Relaxed crystal structures

Ba2Rh3IrP4 (P-4m2), relaxed in r2SCAN:
{"group": "P-4m2", "cell": {"a": 3.94, "c": 12.798}, "sites": [["Ir", "1a", 0, 0, 0], ["Rh", "1b", 0.5, 0.5, 0], ["Rh", "1c", 0.5, 0.5, 0.5], ["Rh", "1d", 0, 0, 0.5], ["Ba", "2g", 0, 0.5, 0.2502], ["P", "2g", 0, 0.5, 0.8996], ["P", "2g", 0, 0.5, 0.5994]]}

CsLaRh4P4 (P4/mmm), relaxed in r2SCAN:
{"group": "P4/mmm", "cell": {"a": 3.903, "c": 13.215}, "sites": [["La", "1a", 0, 0, 0], ["Cs", "1d", 0.5, 0.5, 0.5], ["Rh", "4i", 0, 0.5, 0.2245], ["P", "2h", 0.5, 0.5, 0.1252], ["P", "2g", 0, 0, 0.3206]]}

BaRh4Al2P2 (I4/mmm), relaxed in r2SCAN:
{"group": "I4/mmm", "cell": {"a": 4.034, "c": 18.809}, "sites": [["Ba", "2a", 0, 0, 0], ["Rh", "8g", 0, 0.5, 0.1627], ["Al", "4e", 0, 0, 0.2438], ["P", "4e", 0, 0, 0.4008]]}

BaRh3AlP2 (P4/nmm), relaxed in r2SCAN:
{"group": "P4/nmm", "origin": 1, "cell": {"a": 4.001, "c": 15.791}, "sites": [["Rh", "2a", 0, 0, 0], ["P", "2c", 0, 0.5, 0.0786], ["Ba", "2c", 0, 0.5, 0.7983], ["P", "2c", 0, 0.5, 0.3181], ["Rh", "4f", 0, 0, 0.3948], ["Al", "2c", 0, 0.5, 0.5075]]}

BaRh4Al2As2 (I4/mmm), relaxed in r2SCAN:
{"group": "I4/mmm", "cell": {"a": 4.107, "c": 18.968}, "sites": [["Ba", "2a", 0, 0, 0], ["Rh", "8g", 0, 0.5, 0.1682], ["Al", "4e", 0, 0, 0.2445], ["As", "4e", 0, 0, 0.4045]]}

RhAl (Pm-3m), relaxed in PBEsol:
{"group": "Pm-3m", "cell": {"a": 2.972}, "sites": [["Rh", "1a", 0, 0, 0], ["Al", "1b", 0.5, 0.5, 0.5]]}
